Relaxed structures from a DFT study of these cases:
- the reaction Hacac → acac* + H* (by O-H scission, opening one of the surface's Si-O bonds; Hacac = acetylacetone (enol)) on amorphous SiO2 with 4.1 OH per nm²
- the reaction OH* + Hacac → acac* + H2O (Hacac = acetylacetone (enol)) on amorphous SiO2 with 4.1 OH per nm²
- acetylacetone (enol) adsorbed on amorphous SiO2 with 4.1 OH per nm²

They can include metastable forms and reference structures, such as a clean host or a free molecule. Learned potentials proposed many of the starting structures, and made any amorphous part.

A slab (C5H20O62Si29), relaxed in r2SCAN+rVV10 with the first 34 atoms held:
116
Lattice="12.0481 0 0 -0.1842 12.0409 0 0 0 32.5" pbc="T T F"
H 6.495 8.504 6
H 1.397 2.37 6.221
H 5.891 4.253 6.189
H 11.44 11.547 6.236
O 0.269 11.59 6.618
O 0.771 2.226 6.933
O 8.161 3.645 7.092
H 10.634 4.226 7.212
Si 6.606 3.958 7.436
Si 6.571 8.685 7.449
Si 0.771 0.764 7.654
O 7.192 10.182 7.744
H 2.94 4.14 7.884
Si 9.444 3.98 8.027
O 5.941 2.668 8.148
O 7.549 7.546 8.092
O 5.076 8.57 8.086
O 2.237 0.405 8.21
O 6.488 5.182 8.481
O 9.145 0.083 8.704
O 11.695 0.874 8.784
O 9.067 5.368 8.81
O 3.884 10.753 8.875
O 9.703 2.679 8.951
Si 7.654 6.183 8.968
Si 7.948 10.878 9
Si 3.326 0.06 9.346
Si 10.2 1.178 9.301
Si 4.285 9.267 9.312
O 8.806 9.659 9.647
O 2.968 8.441 9.835
O 6.863 11.426 10.101
O 5.329 9.28 10.562
O 2.308 11.819 10.685
Si 3.013 4.293 9.329
O 2.998 5.888 9.468
O 4.47 1.165 9.661
Si 5.365 2.516 9.669
O 4.385 3.75 9.988
O 1.807 3.573 10.141
O 7.321 6.418 10.536
Si 2.837 7.022 10.576
O 6.532 2.622 10.803
O 10.358 1.102 10.903
Si 9.2 9.474 11.214
O 1.396 6.789 11.288
O 10.684 10.004 11.5
O 11.736 3.286 11.555
O 4.126 7.028 11.582
Si 1.305 3.314 11.662
O 9.003 7.959 11.712
Si 7.114 11.492 11.703
O 9.046 3.185 11.771
Si 10.458 2.369 11.919
Si 4.961 8.398 11.906
O 7.972 0.863 12.033
Si 7.615 2.436 12.001
Si 7.659 7.082 11.964
Si 2.014 0.288 12.141
O 8.175 10.355 12.099
O 1.956 1.921 12.221
O 0.341 11.79 12.393
O 6.403 7.986 12.492
O 1.726 4.581 12.617
O 5.872 11.328 12.728
Si 1.198 6.124 12.766
O 3.974 9.262 12.844
Si 11.407 10.594 12.822
O 7.948 6.047 13.167
O 2.787 11.642 13.266
O 10.725 1.843 13.41
O 11.75 6.114 13.408
O 0.208 9.337 13.385
O 7.121 2.762 13.507
O 1.979 7.226 13.689
Si 3.386 10.288 13.946
O 10.325 11.244 13.859
H 4.286 5.78 14.448
Si 1.178 8.484 14.365
Si 5.974 11.28 14.376
Si 10.315 0.716 14.5
H 8.054 10.46 14.559
Si 8.277 6.454 14.718
O 9.735 7.185 14.733
O 8.75 0.98 14.827
Si 7.379 1.866 14.866
Si 11.232 6.623 14.882
O 2.291 9.53 14.879
O 7.158 10.275 14.864
O 4.595 10.668 14.933
O 6.225 0.734 14.954
H 7.069 8.326 15.142
O 7.144 7.386 15.37
O 0.186 7.783 15.444
H 1.409 3.945 15.543
O 1.957 4.825 15.483
C 4.247 5.459 15.493
C 3.205 4.42 15.647
O 8.398 5.095 15.611
O 11.216 0.821 15.815
O 1.202 2.537 15.846
H 5.224 5.084 15.788
H 11.954 1.472 15.856
C 3.469 3.097 15.934
O 11.128 5.392 15.949
H 1.963 0.087 16.024
H 9.286 4.961 15.984
C 2.403 2.173 16.064
H 4.489 2.776 16.091
H 7.555 3.711 16.051
H 3.997 6.344 16.083
O 7.216 2.799 16.155
H 3.686 0.472 16.34
H 11.923 5.134 16.421
C 2.656 0.774 16.511
H 2.454 0.719 17.585

A slab (C5H20O62Si29), relaxed in r2SCAN+rVV10 with the first 34 atoms held:
116
Lattice="12.0481 0 0 -0.1842 12.0409 0 0 0 32.5" pbc="T T F"
H 6.495 8.504 6
H 1.397 2.37 6.221
H 5.891 4.253 6.189
H 11.44 11.547 6.236
O 0.269 11.59 6.618
O 0.771 2.226 6.933
O 8.161 3.645 7.092
H 10.634 4.226 7.212
Si 6.606 3.958 7.436
Si 6.571 8.685 7.449
Si 0.771 0.764 7.654
O 7.192 10.182 7.744
H 2.94 4.14 7.884
Si 9.444 3.98 8.027
O 5.941 2.668 8.148
O 7.549 7.546 8.092
O 5.076 8.57 8.086
O 2.237 0.405 8.21
O 6.488 5.182 8.481
O 9.145 0.083 8.704
O 11.695 0.874 8.784
O 9.067 5.368 8.81
O 3.884 10.753 8.875
O 9.703 2.679 8.951
Si 7.654 6.183 8.968
Si 7.948 10.878 9
Si 3.326 0.06 9.346
Si 10.2 1.178 9.301
Si 4.285 9.267 9.312
O 8.806 9.659 9.647
O 2.968 8.441 9.835
O 6.863 11.426 10.101
O 5.329 9.28 10.562
O 2.308 11.819 10.685
Si 3.024 4.293 9.325
O 3.04 5.891 9.439
O 4.471 1.163 9.66
Si 5.367 2.512 9.668
O 4.389 3.746 9.992
O 1.815 3.588 10.144
O 7.326 6.415 10.538
Si 2.849 7.012 10.554
O 6.533 2.618 10.8
O 10.357 1.108 10.904
O 1.395 6.748 11.227
Si 9.193 9.479 11.22
O 11.739 3.293 11.542
O 10.668 10.019 11.529
O 4.125 7.023 11.574
Si 1.308 3.312 11.66
O 9.003 7.963 11.715
Si 7.104 11.495 11.705
O 9.039 3.192 11.761
Si 10.455 2.384 11.908
Si 4.96 8.395 11.905
O 7.967 0.865 12.041
Si 7.612 2.438 12
Si 7.662 7.08 11.967
Si 2.008 0.278 12.142
O 8.162 10.355 12.103
O 1.947 1.913 12.217
O 0.336 11.783 12.405
O 6.401 7.98 12.49
O 1.73 4.574 12.624
Si 1.189 6.12 12.716
O 5.856 11.333 12.722
O 3.978 9.252 12.851
Si 11.39 10.604 12.854
O 7.953 6.053 13.175
O 11.735 6.093 13.339
O 2.776 11.62 13.26
O 10.716 1.878 13.408
O 0.155 9.338 13.445
O 7.113 2.778 13.502
O 1.956 7.24 13.62
O 10.327 11.283 13.895
H 4.301 5.711 13.991
Si 3.371 10.268 13.952
Si 1.154 8.452 14.371
Si 5.95 11.291 14.372
Si 10.306 0.761 14.506
H 8.04 10.5 14.579
H 5.409 4.513 14.705
Si 8.27 6.463 14.732
O 8.741 1.012 14.832
Si 11.231 6.532 14.84
O 9.749 7.15 14.765
O 6.209 0.749 14.934
Si 7.361 1.884 14.867
C 4.555 5.157 14.899
O 2.275 9.499 14.875
O 7.141 10.297 14.865
O 4.574 10.678 14.934
H 7.086 8.364 15.132
C 3.382 4.373 15.339
H 4.299 2.457 15.43
O 7.152 7.424 15.361
O 0.194 7.675 15.428
C 3.378 3.011 15.54
H 1.632 0.295 15.604
O 2.286 5.078 15.556
O 8.344 5.11 15.637
H 4.82 5.9 15.656
O 11.221 0.905 15.812
H 1.604 4.392 15.828
H 11.713 4.472 15.754
O 11.111 5.224 15.805
H 11.802 1.683 15.94
C 2.201 2.326 15.928
H 9.252 4.923 15.934
O 1.071 2.912 16.015
H 7.501 3.729 16.072
H 3.297 0.496 16.21
O 7.182 2.808 16.155
C 2.279 0.872 16.268
H 1.886 0.724 17.276

A slab (C5H20O62Si29), relaxed in r2SCAN+rVV10 with the first 34 atoms held:
116
Lattice="12.0481 0 0 -0.1842 12.0409 0 0 0 32.5" pbc="T T F"
H 6.495 8.504 6
H 1.397 2.37 6.221
H 5.891 4.253 6.189
H 11.44 11.547 6.236
O 0.269 11.59 6.618
O 0.771 2.226 6.933
O 8.161 3.645 7.092
H 10.634 4.226 7.212
Si 6.606 3.958 7.436
Si 6.571 8.685 7.449
Si 0.771 0.764 7.654
O 7.192 10.182 7.744
H 2.94 4.14 7.884
Si 9.444 3.98 8.027
O 5.941 2.668 8.148
O 7.549 7.546 8.092
O 5.076 8.57 8.086
O 2.237 0.405 8.21
O 6.488 5.182 8.481
O 9.145 0.083 8.704
O 11.695 0.874 8.784
O 9.067 5.368 8.81
O 3.884 10.753 8.875
O 9.703 2.679 8.951
Si 7.654 6.183 8.968
Si 7.948 10.878 9
Si 3.326 0.06 9.346
Si 10.2 1.178 9.301
Si 4.285 9.267 9.312
O 8.806 9.659 9.647
O 2.968 8.441 9.835
O 6.863 11.426 10.101
O 5.329 9.28 10.562
O 2.308 11.819 10.685
Si 3.02 4.293 9.325
O 3.042 5.891 9.429
O 4.47 1.162 9.658
Si 5.361 2.512 9.661
O 4.385 3.743 9.991
O 1.812 3.595 10.153
O 7.333 6.418 10.539
Si 2.862 7.01 10.547
O 6.538 2.617 10.777
O 10.356 1.11 10.904
O 1.404 6.756 11.217
Si 9.188 9.486 11.225
O 11.739 3.29 11.547
O 4.137 7.017 11.563
O 10.653 10.045 11.555
O 9.033 3.198 11.749
Si 1.308 3.311 11.67
O 9.01 7.968 11.718
Si 7.096 11.497 11.706
Si 10.448 2.389 11.906
Si 4.971 8.384 11.905
O 7.961 0.868 12.037
Si 7.607 2.441 11.979
Si 7.675 7.075 11.97
Si 2.007 0.275 12.143
O 8.147 10.352 12.107
O 1.95 1.911 12.219
O 0.335 11.786 12.424
O 6.411 7.968 12.497
O 1.725 4.577 12.633
Si 1.186 6.121 12.695
O 5.849 11.34 12.725
O 3.986 9.238 12.853
Si 11.372 10.626 12.884
O 7.989 6.034 13.161
O 2.781 11.606 13.249
O 11.732 6.117 13.307
O 10.686 1.89 13.408
O 7.072 2.789 13.465
O 0.126 9.346 13.475
O 1.952 7.222 13.63
Si 3.37 10.257 13.945
O 10.32 11.32 13.931
Si 1.143 8.449 14.368
Si 5.932 11.296 14.376
Si 10.258 0.805 14.528
H 8.022 10.501 14.584
Si 8.32 6.363 14.73
O 8.68 1.051 14.823
Si 7.293 1.9 14.828
Si 11.273 6.486 14.843
O 9.78 7.077 14.805
O 6.149 0.766 14.927
O 2.272 9.487 14.865
O 7.124 10.317 14.884
O 4.562 10.671 14.939
H 7.056 8.184 15.184
H 1.458 0.345 15.367
O 7.189 7.259 15.428
O 0.217 7.648 15.436
H 2.483 5.726 15.522
O 8.476 4.963 15.561
H 11.949 4.47 15.763
H 9.399 4.797 15.834
O 11.245 5.148 15.761
O 11.1 1.028 15.865
H 11.758 1.77 15.908
O 0.963 2.899 15.954
H 7.583 3.716 16.016
H 4.178 2.167 16.143
C 2.049 2.279 16.087
O 7.066 2.874 16.096
H 3.009 0.34 16.244
C 2.014 0.775 16.2
C 3.347 2.863 16.167
H 5.546 3.824 16.332
C 3.659 4.183 16.354
O 4.918 4.576 16.445
C 2.701 5.304 16.507
H 1.767 4.971 16.951
H 1.462 0.503 17.103
H 3.156 6.092 17.105

A slab (C5H20O62Si29), relaxed in r2SCAN+rVV10 with the first 34 atoms held:
116
Lattice="12.0481 0 0 -0.1842 12.0409 0 0 0 32.5" pbc="T T F"
H 6.495 8.504 6
H 1.397 2.37 6.221
H 5.891 4.253 6.189
H 11.44 11.547 6.236
O 0.269 11.59 6.618
O 0.771 2.226 6.933
O 8.161 3.645 7.092
H 10.634 4.226 7.212
Si 6.606 3.958 7.436
Si 6.571 8.685 7.449
Si 0.771 0.764 7.654
O 7.192 10.182 7.744
H 2.94 4.14 7.884
Si 9.444 3.98 8.027
O 5.941 2.668 8.148
O 7.549 7.546 8.092
O 5.076 8.57 8.086
O 2.237 0.405 8.21
O 6.488 5.182 8.481
O 9.145 0.083 8.704
O 11.695 0.874 8.784
O 9.067 5.368 8.81
O 3.884 10.753 8.875
O 9.703 2.679 8.951
Si 7.654 6.183 8.968
Si 7.948 10.878 9
Si 3.326 0.06 9.346
Si 10.2 1.178 9.301
Si 4.285 9.267 9.312
O 8.806 9.659 9.647
O 2.968 8.441 9.835
O 6.863 11.426 10.101
O 5.329 9.28 10.562
O 2.308 11.819 10.685
Si 3.013 4.293 9.329
O 2.999 5.888 9.469
O 4.47 1.165 9.661
Si 5.365 2.516 9.669
O 4.385 3.75 9.988
O 1.806 3.574 10.14
O 7.32 6.419 10.536
Si 2.837 7.022 10.577
O 6.532 2.623 10.804
O 10.358 1.103 10.902
Si 9.2 9.474 11.214
O 1.396 6.79 11.289
O 10.684 10.003 11.499
O 11.736 3.287 11.554
O 4.126 7.028 11.582
Si 1.304 3.314 11.661
O 9.003 7.959 11.713
Si 7.114 11.492 11.703
O 9.046 3.185 11.772
Si 10.458 2.369 11.92
Si 4.961 8.399 11.906
O 7.973 0.863 12.031
Si 7.615 2.435 12.001
Si 7.659 7.082 11.964
Si 2.014 0.288 12.141
O 8.175 10.354 12.099
O 1.956 1.921 12.22
O 0.341 11.79 12.391
O 6.403 7.987 12.492
O 1.726 4.582 12.616
O 5.873 11.329 12.728
Si 1.197 6.124 12.767
O 3.974 9.263 12.844
Si 11.408 10.594 12.82
O 7.947 6.046 13.166
O 2.786 11.642 13.266
O 10.727 1.843 13.411
O 11.75 6.114 13.409
O 0.211 9.336 13.381
O 7.121 2.76 13.508
O 1.979 7.224 13.691
Si 3.386 10.289 13.946
O 10.326 11.242 13.857
H 4.288 5.727 14.386
Si 1.178 8.484 14.364
Si 5.974 11.28 14.377
Si 10.318 0.714 14.499
H 8.053 10.455 14.552
Si 8.276 6.455 14.717
O 9.733 7.185 14.732
O 8.753 0.978 14.825
Si 7.383 1.864 14.867
Si 11.231 6.624 14.882
O 2.291 9.53 14.879
O 7.157 10.273 14.863
O 4.594 10.67 14.933
O 6.227 0.733 14.956
H 7.068 8.326 15.142
C 4.262 5.425 15.438
O 7.143 7.386 15.37
O 0.184 7.786 15.443
O 1.966 4.815 15.484
H 1.41 3.943 15.564
C 3.212 4.398 15.626
O 8.398 5.095 15.61
H 5.24 5.045 15.724
O 11.22 0.814 15.813
H 11.952 1.472 15.869
O 1.195 2.538 15.882
C 3.468 3.076 15.92
O 11.128 5.395 15.95
H 1.963 0.077 16.015
H 7.559 3.71 16.049
H 9.284 4.963 15.985
H 4.028 6.322 16.014
C 2.397 2.164 16.077
H 4.488 2.746 16.059
O 7.221 2.798 16.155
H 3.679 0.464 16.363
H 11.921 5.144 16.431
C 2.645 0.763 16.519
H 2.424 0.699 17.589

A slab (C5H20O62Si29), relaxed in r2SCAN+rVV10 with the first 34 atoms held:
116
Lattice="12.0481 0 0 -0.1842 12.0409 0 0 0 32.5" pbc="T T F"
H 6.495 8.504 6
H 1.397 2.37 6.221
H 5.891 4.253 6.189
H 11.44 11.547 6.236
O 0.269 11.59 6.618
O 0.771 2.226 6.933
O 8.161 3.645 7.092
H 10.634 4.226 7.212
Si 6.606 3.958 7.436
Si 6.571 8.685 7.449
Si 0.771 0.764 7.654
O 7.192 10.182 7.744
H 2.94 4.14 7.884
Si 9.444 3.98 8.027
O 5.941 2.668 8.148
O 7.549 7.546 8.092
O 5.076 8.57 8.086
O 2.237 0.405 8.21
O 6.488 5.182 8.481
O 9.145 0.083 8.704
O 11.695 0.874 8.784
O 9.067 5.368 8.81
O 3.884 10.753 8.875
O 9.703 2.679 8.951
Si 7.654 6.183 8.968
Si 7.948 10.878 9
Si 3.326 0.06 9.346
Si 10.2 1.178 9.301
Si 4.285 9.267 9.312
O 8.806 9.659 9.647
O 2.968 8.441 9.835
O 6.863 11.426 10.101
O 5.329 9.28 10.562
O 2.308 11.819 10.685
Si 3.012 4.285 9.327
O 3.013 5.883 9.451
O 4.47 1.163 9.659
Si 5.365 2.514 9.667
O 4.382 3.745 9.991
O 1.804 3.57 10.139
O 7.329 6.417 10.539
Si 2.85 7.015 10.556
O 6.529 2.624 10.801
O 10.354 1.106 10.903
O 1.395 6.792 11.241
Si 9.192 9.479 11.219
O 10.668 10.023 11.517
O 11.733 3.285 11.558
O 4.131 7.018 11.57
Si 1.301 3.305 11.661
O 9.006 7.963 11.717
Si 7.1 11.489 11.707
O 9.033 3.186 11.769
Si 10.447 2.374 11.919
Si 4.966 8.39 11.904
O 7.955 0.862 12.036
Si 7.604 2.435 12.004
Si 7.67 7.075 11.971
Si 2.008 0.277 12.143
O 8.161 10.352 12.102
O 1.949 1.911 12.22
O 0.338 11.777 12.405
O 6.403 7.968 12.496
O 1.733 4.585 12.6
Si 1.18 6.12 12.702
O 5.855 11.314 12.726
O 3.971 9.238 12.848
Si 11.385 10.602 12.846
O 7.975 6.039 13.168
O 11.734 6.123 13.32
O 2.777 11.615 13.258
O 10.699 1.854 13.412
O 0.152 9.323 13.419
O 7.096 2.767 13.504
O 1.97 7.21 13.654
H 4.382 5.562 13.92
Si 3.369 10.264 13.946
O 10.326 11.264 13.895
Si 1.14 8.457 14.359
Si 5.945 11.274 14.378
Si 10.285 0.742 14.514
H 8.033 10.491 14.614
Si 8.309 6.395 14.734
O 8.708 0.976 14.808
H 5.37 4.373 14.786
O 9.776 7.1 14.794
O 6.18 0.736 14.931
Si 7.341 1.862 14.865
C 4.559 5.089 14.893
Si 11.264 6.492 14.857
O 2.269 9.49 14.864
O 7.13 10.277 14.877
O 4.569 10.654 14.936
H 7.095 8.262 15.171
H 2.484 6.127 15.263
C 3.311 4.43 15.356
O 7.175 7.323 15.394
O 0.215 7.665 15.43
H 4.119 2.518 15.5
C 3.208 3.095 15.588
O 8.42 5.016 15.592
O 2.258 5.231 15.553
H 4.868 5.877 15.586
H 1.531 0.309 15.723
O 11.166 0.895 15.834
H 11.954 4.523 15.82
O 11.216 5.167 15.778
H 11.753 1.688 15.945
C 2.013 2.385 15.941
O 0.866 2.883 15.94
H 9.334 4.823 15.871
H 7.535 3.681 16.09
H 3.216 0.606 16.238
O 7.168 2.778 16.161
C 2.186 0.94 16.325
H 1.853 0.816 17.359

A slab (C5H20O62Si29), relaxed in r2SCAN+rVV10 with the first 34 atoms held:
116
Lattice="12.0481 0 0 -0.1842 12.0409 0 0 0 32.5" pbc="T T F"
H 6.495 8.504 6
H 1.397 2.37 6.221
H 5.891 4.253 6.189
H 11.44 11.547 6.236
O 0.269 11.59 6.618
O 0.771 2.226 6.933
O 8.161 3.645 7.092
H 10.634 4.226 7.212
Si 6.606 3.958 7.436
Si 6.571 8.685 7.449
Si 0.771 0.764 7.654
O 7.192 10.182 7.744
H 2.94 4.14 7.884
Si 9.444 3.98 8.027
O 5.941 2.668 8.148
O 7.549 7.546 8.092
O 5.076 8.57 8.086
O 2.237 0.405 8.21
O 6.488 5.182 8.481
O 9.145 0.083 8.704
O 11.695 0.874 8.784
O 9.067 5.368 8.81
O 3.884 10.753 8.875
O 9.703 2.679 8.951
Si 7.654 6.183 8.968
Si 7.948 10.878 9
Si 3.326 0.06 9.346
Si 10.2 1.178 9.301
Si 4.285 9.267 9.312
O 8.806 9.659 9.647
O 2.968 8.441 9.835
O 6.863 11.426 10.101
O 5.329 9.28 10.562
O 2.308 11.819 10.685
Si 3.022 4.296 9.327
O 3.024 5.893 9.44
O 4.47 1.164 9.66
Si 5.367 2.514 9.67
O 4.389 3.748 9.989
O 1.813 3.599 10.155
O 7.33 6.416 10.54
Si 2.862 7.014 10.56
O 6.534 2.618 10.804
O 10.358 1.1 10.903
Si 9.194 9.474 11.216
O 1.418 6.766 11.262
O 11.732 3.292 11.546
O 10.676 10.006 11.51
O 4.145 7.022 11.56
Si 1.302 3.312 11.666
O 9.006 7.961 11.715
Si 7.105 11.495 11.703
O 9.044 3.185 11.766
Si 10.456 2.375 11.907
Si 4.969 8.388 11.909
O 7.969 0.863 12.041
Si 7.612 2.437 12.005
Si 7.661 7.08 11.97
Si 2.01 0.277 12.139
O 8.173 10.361 12.105
O 1.926 1.907 12.213
O 0.339 11.771 12.394
O 6.419 8.004 12.488
O 1.705 4.564 12.651
Si 1.2 6.116 12.735
O 5.859 11.331 12.721
Si 11.41 10.579 12.829
O 3.977 9.244 12.854
O 7.962 6.063 13.182
O 11.737 6.126 13.344
O 2.774 11.619 13.259
O 10.728 1.847 13.403
O 0.187 9.31 13.4
O 7.139 2.773 13.513
O 1.973 7.191 13.691
H 4.61 4.014 13.915
Si 3.374 10.273 13.945
O 10.347 11.245 13.886
O 4.185 3.092 14.087
O 4.864 5.468 14.261
Si 1.169 8.45 14.367
H 8.004 10.405 14.423
Si 5.95 11.286 14.37
Si 10.287 0.726 14.472
Si 8.254 6.469 14.739
O 8.739 0.98 14.831
Si 11.227 6.57 14.839
O 9.74 7.156 14.776
O 7.144 10.282 14.845
Si 7.358 1.876 14.872
O 2.276 9.507 14.873
O 4.573 10.677 14.936
O 6.22 0.732 14.953
H 2 1.749 14.968
H 7.088 8.383 15.122
C 3.484 3.253 15.187
C 4.175 5.579 15.304
O 7.184 7.459 15.399
O 0.186 7.717 15.436
H 4.375 7.699 15.375
H 3.494 1.208 15.725
C 2.785 2.036 15.673
O 8.332 5.122 15.653
O 11.252 0.968 15.755
C 3.427 4.474 15.817
H 11.865 4.619 15.805
O 11.155 5.266 15.821
H 9.234 4.916 15.944
H 7.486 3.728 16.057
C 4.165 6.876 16.053
O 7.244 2.788 16.175
H 11.063 0.487 16.562
H 2.336 2.201 16.65
H 3.22 7.036 16.573
H 2.871 4.575 16.739
H 4.967 6.859 16.796

A slab (C5H20O62Si29), relaxed in r2SCAN+rVV10 with the first 34 atoms held:
116
Lattice="12.0481 0 0 -0.1842 12.0409 0 0 0 32.5" pbc="T T F"
H 6.495 8.504 6
H 1.397 2.37 6.221
H 5.891 4.253 6.189
H 11.44 11.547 6.236
O 0.269 11.59 6.618
O 0.771 2.226 6.933
O 8.161 3.645 7.092
H 10.634 4.226 7.212
Si 6.606 3.958 7.436
Si 6.571 8.685 7.449
Si 0.771 0.764 7.654
O 7.192 10.182 7.744
H 2.94 4.14 7.884
Si 9.444 3.98 8.027
O 5.941 2.668 8.148
O 7.549 7.546 8.092
O 5.076 8.57 8.086
O 2.237 0.405 8.21
O 6.488 5.182 8.481
O 9.145 0.083 8.704
O 11.695 0.874 8.784
O 9.067 5.368 8.81
O 3.884 10.753 8.875
O 9.703 2.679 8.951
Si 7.654 6.183 8.968
Si 7.948 10.878 9
Si 3.326 0.06 9.346
Si 10.2 1.178 9.301
Si 4.285 9.267 9.312
O 8.806 9.659 9.647
O 2.968 8.441 9.835
O 6.863 11.426 10.101
O 5.329 9.28 10.562
O 2.308 11.819 10.685
Si 2.953 4.251 9.307
O 4.446 1.179 9.642
Si 5.313 2.537 9.638
O 2.785 5.826 9.595
O 1.777 3.309 9.897
O 4.346 3.782 9.967
O 7.344 6.425 10.54
Si 2.968 7.02 10.632
O 6.47 2.634 10.747
O 10.301 1.147 10.916
O 11.699 3.316 11.305
Si 9.167 9.538 11.264
Si 1.255 3.137 11.419
O 4.347 7.007 11.481
O 8.937 3.3 11.554
O 1.755 6.859 11.71
O 9.042 7.993 11.685
Si 7.069 11.569 11.702
Si 10.364 2.539 11.778
O 10.564 10.107 11.822
Si 7.55 2.532 11.929
Si 5.053 8.419 11.926
Si 7.722 7.096 11.955
Si 1.936 0.213 12.128
O 7.904 0.955 12.075
O 1.881 1.835 12.129
O 8.067 10.379 12.095
H 1.236 8.26 12.215
O 1.88 4.34 12.288
O 6.496 8.026 12.51
O 0.233 11.872 12.469
O 1.002 9.06 12.713
O 5.79 11.431 12.683
Si 1.499 5.753 12.899
O 4.036 9.177 12.925
Si 11.097 10.979 13.094
O 8.036 6.072 13.159
O 2.77 11.602 13.199
O 10.556 2.341 13.351
O 7.015 3.011 13.371
O -0.021 5.937 13.366
O 9.907 11.869 13.769
Si 3.388 10.29 13.936
H 5.196 6.256 13.971
O 2.499 6.038 14.154
Si 0.821 9.13 14.319
Si 5.918 11.488 14.334
O 11.646 10.184 14.403
Si 10.125 1.291 14.499
O 9.982 7.143 14.569
H 8.073 10.904 14.59
Si 8.493 6.505 14.672
O 6.119 0.983 14.813
Si 7.143 2.238 14.812
C 3.467 5.36 14.801
Si 11.469 6.569 14.77
C 4.711 6.151 14.946
O 2.249 9.648 14.892
O 7.188 10.619 14.856
O 4.585 10.788 14.899
O 8.635 1.628 15.014
O 1.065 3.477 15.139
O 0.414 7.796 15.126
H 7.37 8.456 15.07
H 3.471 1.422 15.159
C 2.257 3.177 15.345
C 3.368 4.097 15.288
H 4.476 7.157 15.299
O 7.47 7.539 15.357
H 11.878 2.101 15.542
H 1.776 1.099 15.64
O 8.552 5.162 15.596
H 5.408 5.68 15.632
O 11.213 1.396 15.677
C 2.621 1.777 15.743
H 4.292 3.718 15.71
H 0.016 4.707 15.773
O 11.408 5.423 15.908
O 6.698 3.219 16.002
H 9.433 4.99 15.969
H 7.275 4.002 16.074
H 2.949 1.78 16.787

A slab (H12O60Si29), relaxed in r2SCAN+rVV10 with the first 34 atoms held:
101
Lattice="12.0481 0 0 -0.1842 12.0409 0 0 0 32.5" pbc="T T F"
H 6.495 8.504 6
H 1.397 2.37 6.221
H 5.891 4.253 6.189
H 11.44 11.547 6.236
O 0.269 11.591 6.618
O 0.771 2.226 6.933
O 8.161 3.645 7.092
H 10.633 4.226 7.212
Si 6.606 3.958 7.436
Si 6.571 8.685 7.449
Si 0.771 0.764 7.654
O 7.192 10.182 7.744
H 2.94 4.14 7.884
Si 9.444 3.98 8.027
O 5.941 2.668 8.148
O 7.549 7.546 8.092
O 5.076 8.57 8.086
O 2.237 0.405 8.21
O 6.488 5.182 8.481
O 9.145 0.083 8.704
O 11.695 0.874 8.784
O 9.067 5.368 8.81
O 3.884 10.753 8.875
O 9.703 2.679 8.951
Si 7.654 6.183 8.968
Si 7.948 10.878 9.001
Si 3.326 0.06 9.347
Si 10.2 1.178 9.301
Si 4.285 9.267 9.312
O 8.806 9.659 9.647
O 2.968 8.441 9.835
O 6.863 11.426 10.101
O 5.329 9.28 10.562
O 2.308 11.819 10.685
Si 3.009 4.295 9.33
O 2.996 5.89 9.469
O 4.47 1.167 9.662
Si 5.363 2.52 9.669
O 4.382 3.753 9.984
O 1.806 3.578 10.149
O 7.338 6.412 10.545
Si 2.842 7.023 10.579
O 6.525 2.645 10.81
O 10.357 1.093 10.9
Si 9.194 9.48 11.217
O 1.402 6.793 11.293
O 10.687 9.989 11.485
O 11.74 3.268 11.56
O 4.126 7.034 11.583
O 9.057 3.196 11.743
Si 1.307 3.304 11.668
O 9.003 7.969 11.73
Si 7.109 11.503 11.706
Si 10.455 2.362 11.908
Si 4.958 8.404 11.911
O 7.973 0.879 12.003
Si 7.626 2.451 11.987
Si 7.659 7.089 11.972
Si 2.009 0.282 12.138
O 8.179 10.373 12.102
O 1.961 1.913 12.222
O 0.328 11.792 12.342
O 6.405 8 12.479
O 1.709 4.566 12.634
O 5.866 11.373 12.739
Si 1.173 6.104 12.75
Si 11.459 10.554 12.784
O 3.982 9.265 12.863
O 7.935 6.087 13.209
O 11.7 6.112 13.338
O 0.288 9.302 13.304
O 2.743 11.612 13.27
O 10.691 1.819 13.403
O 7.195 2.773 13.516
O 1.954 7.141 13.741
O 10.427 11.179 13.884
Si 3.36 10.276 13.964
Si 10.326 0.645 14.449
Si 1.167 8.44 14.363
Si 5.922 11.363 14.392
O 8.74 0.804 14.737
Si 7.469 1.842 14.845
Si 8.151 6.554 14.763
H 8.009 10.788 14.849
Si 11.268 6.49 14.876
O 9.721 6.896 14.93
O 2.288 9.476 14.89
O 7.13 10.397 14.91
O 4.554 10.729 14.938
O 6.218 0.82 14.964
H 7.222 8.683 15.033
O 7.213 7.739 15.279
O 0.1 7.779 15.396
O 11.227 0.777 15.782
O 11.59 5.179 15.779
O 7.735 5.327 15.77
H 7.736 3.712 15.992
O 7.646 2.748 16.144
H 11.238 1.624 16.232
H 7.06 5.616 16.391
H 11.657 5.303 16.727
